Relaxed surfaces of Y7Ni22 (Fm-3m)

Miller indices refer to the conventional cell with roughly a = 11.9 Å. A slab's termination, or an adsorbate's site, needn't be the most stable one. Unless it was free, the lattice is the bulk crystal's, which may come from another functional.

A (110) slab (66 Ni and 21 Y atoms, net moment 17.9 μB), relaxed in r2SCAN with the first 29 atoms held:
87
Lattice="8.3863 0 0 0 11.86 0 0 0 26.6219" pbc="T T F"
Ni 4.193 0 11.843
Ni 2.936 2.076 11.843
Ni 5.451 2.076 11.843
Y 0 2.525 11.843
Ni 2.199 4.375 11.843
Ni 6.187 4.375 11.843
Y 0 5.93 11.843
Ni 4.193 5.93 11.843
Ni 2.199 7.485 11.843
Ni 6.187 7.485 11.843
Y 0 9.335 11.843
Ni 2.936 9.784 11.843
Ni 5.451 9.784 11.843
Ni 4.193 3.854 13.101
Ni 4.193 8.006 13.101
Y 1.785 0 13.629
Y 6.601 0 13.629
Ni 4.193 1.555 13.837
Ni 4.193 10.305 13.837
Ni 2.097 2.965 13.94
Ni 6.29 2.965 13.94
Ni 2.097 8.895 13.94
Ni 6.29 8.895 13.94
Ni 0 4.375 14.042
Ni 0 7.485 14.042
Y 2.408 5.93 14.251
Y 5.979 5.93 14.251
Ni 0 2.076 14.779
Ni 0 9.784 14.779
Y 4.193 0 7.208
Y 4.193 3.407 7.741
Ni 1.215 3.8 7.737
Ni 7.171 3.8 7.737
Ni 1.215 8.06 7.737
Ni 7.171 8.06 7.737
Y 4.193 8.453 7.741
Ni 0 0 7.779
Ni 0 5.93 7.795
Ni 2.076 1.439 7.886
Ni 6.31 1.439 7.886
Ni 2.076 10.421 7.886
Ni 6.31 10.421 7.886
Ni 0 2.049 8.894
Ni 0 9.811 8.894
Y 2.381 5.93 9.414
Y 6.005 5.93 9.414
Ni 4.193 1.498 9.711
Ni 0 4.323 9.685
Ni 0 7.537 9.685
Ni 4.193 10.362 9.711
Ni 2.107 2.969 9.764
Ni 6.279 2.969 9.764
Ni 2.107 8.891 9.764
Ni 6.279 8.891 9.764
Y 1.841 0 10.115
Y 6.546 0 10.115
Ni 4.193 3.851 10.556
Ni 4.193 8.009 10.556
Y 4.193 0 15.993
Ni 1.982 1.514 16.029
Ni 6.404 1.514 16.029
Y 4.193 3.443 16.028
Ni 1.261 3.854 16.023
Ni 7.126 3.854 16.023
Ni 1.261 8.006 16.023
Ni 7.126 8.006 16.023
Y 4.193 8.417 16.028
Ni 1.982 10.346 16.029
Ni 6.404 10.346 16.029
Ni 0 0 16.057
Ni 0 5.93 16.112
Ni 0 2.041 17.332
Ni 0 9.819 17.332
Ni 2.15 2.979 18.031
Ni 6.236 2.979 18.031
Ni 0 4.296 17.985
Y 2.29 5.93 18.017
Y 6.096 5.93 18.017
Ni 0 7.564 17.985
Ni 2.15 8.881 18.031
Ni 6.236 8.881 18.031
Ni 4.193 1.584 18.079
Ni 4.193 10.276 18.079
Y 1.825 0 18.407
Y 6.561 0 18.407
Ni 4.193 3.825 18.771
Ni 4.193 8.035 18.771

A (110) slab (66 Ni and 21 Y atoms, net moment 18 μB), relaxed in r2SCAN with the first 33 atoms held:
87
Lattice="8.3863 0 0 0 11.86 0 0 0 27.8795" pbc="T T F"
Ni 4.193 3.854 11.843
Ni 4.193 8.006 11.843
Y 1.785 0 12.371
Y 6.601 0 12.371
Ni 4.193 1.555 12.58
Ni 4.193 10.305 12.58
Ni 2.097 2.965 12.682
Ni 6.29 2.965 12.682
Ni 2.097 8.895 12.682
Ni 6.29 8.895 12.682
Ni 0 4.375 12.785
Ni 0 7.485 12.785
Y 2.408 5.93 12.993
Y 5.979 5.93 12.993
Ni 0 2.076 13.521
Ni 0 9.784 13.521
Ni 0 0 14.779
Y 4.193 0 14.779
Ni 1.994 1.555 14.779
Ni 6.392 1.555 14.779
Y 4.193 3.405 14.779
Ni 1.258 3.854 14.779
Ni 7.129 3.854 14.779
Ni 0 5.93 14.779
Ni 1.258 8.006 14.779
Ni 7.129 8.006 14.779
Y 4.193 8.455 14.779
Ni 1.994 10.305 14.779
Ni 6.392 10.305 14.779
Ni 0 2.076 16.036
Ni 0 9.784 16.036
Y 2.408 5.93 16.564
Y 5.979 5.93 16.564
Ni 0 2.046 7.871
Y 2.362 5.904 8.223
Y 6.025 5.904 8.223
Ni 0 7.695 8.54
Y 1.96 0.018 8.632
Y 6.427 0.018 8.632
Ni 4.193 1.629 8.636
Ni 2.041 2.931 8.588
Ni 6.346 2.931 8.588
Ni 0 4.29 8.582
Ni 2.067 8.868 8.601
Ni 6.319 8.868 8.601
Ni 4.193 10.214 8.628
Ni 4.193 3.886 9.281
Ni 4.193 7.962 9.296
Ni 4.193 11.855 10.518
Ni 2.931 2.074 10.6
Ni 5.455 2.074 10.6
Y 0 2.471 10.603
Ni 2.203 4.413 10.586
Ni 6.183 4.413 10.586
Ni 4.193 5.92 10.564
Y 0 5.964 10.588
Ni 2.221 7.44 10.604
Ni 6.165 7.44 10.604
Y 0 9.367 10.627
Ni 2.924 9.784 10.596
Ni 5.463 9.784 10.596
Ni 4.193 1.588 16.937
Ni 2.076 2.963 16.859
Ni 6.31 2.963 16.859
Ni 0 4.442 16.907
Ni 0 7.419 16.906
Ni 2.083 8.906 16.857
Ni 6.304 8.906 16.857
Ni 4.193 10.278 16.925
Y 1.805 0.005 17.199
Y 6.581 0.005 17.199
Ni 4.193 3.878 17.66
Ni 4.193 8.018 17.732
Ni 2.119 7.407 18.748
Ni 6.267 7.407 18.748
Ni 4.193 0.009 18.814
Ni 2.133 4.454 18.835
Ni 6.253 4.454 18.835
Ni 2.987 2.146 18.911
Ni 5.399 2.146 18.911
Y 0 2.534 18.902
Ni 4.193 5.967 18.878
Y 0 9.342 18.878
Ni 2.979 9.756 18.881
Ni 5.407 9.756 18.881
Y 0 5.917 19.426
Ni 4.193 3.901 19.98

A (100) slab (44 Ni and 14 Y atoms, net moment 13 μB), relaxed in r2SCAN with the first 24 atoms held:
58
Lattice="8.3863 0 0 0 8.3863 0 0 0 25.605" pbc="T T F"
Ni 2.097 2.097 10.615
Ni 6.29 2.097 10.615
Ni 2.097 6.29 10.615
Ni 6.29 6.29 10.615
Y 4.193 4.193 11.055
Ni 4.193 1.258 11.504
Ni 1.258 4.193 11.504
Ni 7.129 4.193 11.504
Ni 4.193 7.129 11.504
Ni 2.199 0 12.025
Ni 6.187 0 12.025
Ni 0 2.199 12.025
Ni 0 6.187 12.025
Y 0 0 13.58
Ni 4.193 0 13.58
Y 2.408 2.408 13.58
Y 5.979 2.408 13.58
Ni 0 4.193 13.58
Y 2.408 5.979 13.58
Y 5.979 5.979 13.58
Ni 2.199 0 15.135
Ni 6.187 0 15.135
Ni 0 2.199 15.135
Ni 0 6.187 15.135
Y 4.193 4.193 7.533
Ni 4.193 0 7.723
Ni 0 4.193 7.723
Y 1.784 1.784 7.798
Y 6.602 1.784 7.798
Y 1.784 6.602 7.798
Y 6.602 6.602 7.798
Ni 4.193 2.061 9.161
Ni 2.061 4.193 9.161
Ni 6.325 4.193 9.161
Ni 4.193 6.325 9.161
Ni 2.932 0 9.72
Ni 5.455 0 9.72
Ni 0 2.932 9.72
Ni 0 5.455 9.72
Y 0 0 10.212
Ni 4.193 1.271 15.66
Ni 1.271 4.193 15.66
Ni 7.116 4.193 15.66
Ni 4.193 7.116 15.66
Y 4.193 4.193 16.005
Ni 2.077 2.077 16.618
Ni 6.31 2.077 16.618
Ni 2.077 6.31 16.618
Ni 6.31 6.31 16.618
Y 0 0 17.165
Ni 3.021 0 17.347
Ni 5.365 0 17.347
Ni 0 3.021 17.347
Ni 0 5.365 17.347
Ni 4.193 2.18 17.824
Ni 2.18 4.193 17.824
Ni 6.207 4.193 17.824
Ni 4.193 6.207 17.824

A (111) slab (44 Ni and 14 Y atoms, net moment 10.6 μB), relaxed in r2SCAN with the first 25 atoms held:
58
Lattice="8.3863 0 0 -4.1932 7.2628 0 0 0 28.5266" pbc="T T F"
Ni 0 2.421 11.804
Y 4.193 2.421 11.804
Ni -2.097 6.052 11.804
Ni 2.097 6.052 11.804
Ni 0 0 11.976
Ni 1.994 1.151 12.702
Ni 6.392 1.151 12.702
Ni 4.193 4.96 12.702
Y -1.785 3.811 13.77
Y 1.785 3.811 13.77
Y 0 6.903 13.77
Ni 0 1.452 14.029
Ni -2.936 6.537 14.029
Ni 2.936 6.537 14.029
Ni 4.193 2.421 14.497
Ni 2.097 1.21 15.228
Ni 6.29 1.21 15.228
Ni 4.193 4.842 15.228
Ni 0 0 15.958
Ni 4.193 0.969 16.426
Ni 2.936 3.147 16.426
Ni 5.451 3.147 16.426
Y 0 2.78 16.685
Y -1.785 5.873 16.685
Y 1.785 5.873 16.685
Ni 0 4.842 7.806
Ni 4.193 0.034 8.582
Ni 2.126 3.614 8.582
Ni 6.26 3.614 8.582
Ni 4.193 2.421 8.95
Ni 0 3.376 9.639
Ni -1.269 5.575 9.639
Ni 1.269 5.575 9.639
Y 1.807 1.043 9.835
Y 6.58 1.043 9.835
Y 4.193 5.177 9.835
Ni -1.992 3.692 11.005
Ni 1.992 3.692 11.005
Ni 0 7.142 11.005
Ni 0 4.842 11.672
Ni 2.195 1.267 17.781
Ni 6.191 1.267 17.781
Ni 4.193 4.728 17.781
Ni 4.193 0.01 18.639
Ni 4.193 2.421 18.553
Ni 2.106 3.626 18.639
Ni 6.281 3.626 18.639
Y 0 0 18.685
Ni 0 4.842 18.75
Ni 0 2.538 19.509
Ni -1.995 5.994 19.509
Ni 1.995 5.994 19.509
Y 2.392 1.381 20.576
Y 5.994 1.381 20.576
Y 4.193 4.5 20.576
Ni -1.219 4.138 20.755
Ni 1.219 4.138 20.755
Ni 0 6.249 20.755

A (311) slab (66 Ni and 21 Y atoms, net moment 18.6 μB), relaxed in r2SCAN with the first 29 atoms held:
87
Lattice="8.3863 0 0 -4.1932 13.9071 0 0 0 25.4971" pbc="T T F"
Y 0 8.662 11.226
Ni 4.193 6.445 11.253
Ni 2.936 8.471 11.632
Ni 5.451 8.471 11.632
Ni 0 3.793 11.722
Y 4.193 3.793 11.722
Ni -2.097 10.746 11.722
Ni 2.097 10.746 11.722
Ni -1.258 13.022 11.812
Ni 1.258 13.022 11.812
Ni 4.193 1.14 12.191
Y 4.193 12.83 12.218
Y -1.785 5.971 12.749
Y 1.785 5.971 12.749
Ni 0 11.126 12.884
Ni 4.193 10.052 12.953
Ni 0 1.77 13.063
Ni 1.994 3.13 13.129
Ni 6.392 3.13 13.129
Ni 2.097 0.632 13.51
Ni 6.29 0.632 13.51
Ni 4.193 7.586 13.51
Ni -1.994 12.042 13.891
Ni 1.994 12.042 13.891
Ni 0 13.401 13.956
Ni 0 4.045 14.136
Ni 4.193 5.119 14.066
Y -1.785 9.201 14.271
Y 1.785 9.201 14.271
Y 0 1.576 7.559
Y 0 9.941 7.878
Ni 0 12.731 8.02
Ni 2.919 0.903 8.155
Ni 5.468 0.903 8.155
Ni 4.193 10.138 8.31
Ni 2.126 3.143 8.358
Ni 6.261 3.143 8.358
Ni -1.203 5.403 8.363
Ni 1.203 5.403 8.363
Y 4.193 5.43 8.568
Ni 0 7.509 8.783
Y -2.377 12.267 9.186
Y 2.377 12.267 9.186
Ni 4.193 2.562 9.287
Ni 0 3.604 9.297
Ni -2.119 9.435 9.54
Ni 2.119 9.435 9.54
Ni 4.193 8.151 9.565
Ni -2.095 6.963 9.916
Ni 2.095 6.963 9.916
Ni 4.193 0.069 9.999
Ni 0 11.37 10.347
Ni 2.024 4.497 10.378
Ni 6.362 4.497 10.378
Ni 0 5.832 10.468
Ni 4.193 10.408 10.574
Y 1.779 1.616 10.7
Y 6.607 1.616 10.7
Ni 0 0.117 14.837
Y 4.193 2.35 14.814
Ni 1.274 2.169 15.211
Ni 7.113 2.169 15.211
Ni 2.104 4.426 15.285
Ni 6.282 4.426 15.285
Ni 2.939 6.699 15.342
Ni 5.447 6.699 15.342
Ni 0 11.348 15.284
Y 4.193 11.331 15.424
Ni 4.193 8.711 15.785
Y 0 6.526 15.89
Y -1.783 13.533 16.323
Y 1.783 13.533 16.323
Ni 0 3.873 16.535
Ni 4.193 4.736 16.517
Ni 0 9.279 16.626
Ni -1.949 10.608 16.663
Ni 1.949 10.608 16.663
Ni 0 1.37 17.03
Ni -2.105 8.201 16.957
Ni 2.105 8.201 16.957
Ni 2.145 5.71 17.341
Ni 6.241 5.71 17.341
Ni 4.193 6.958 17.391
Ni 0 11.599 17.544
Ni 4.193 13.024 17.455
Y 2.16 3.04 17.754
Y 6.227 3.04 17.754
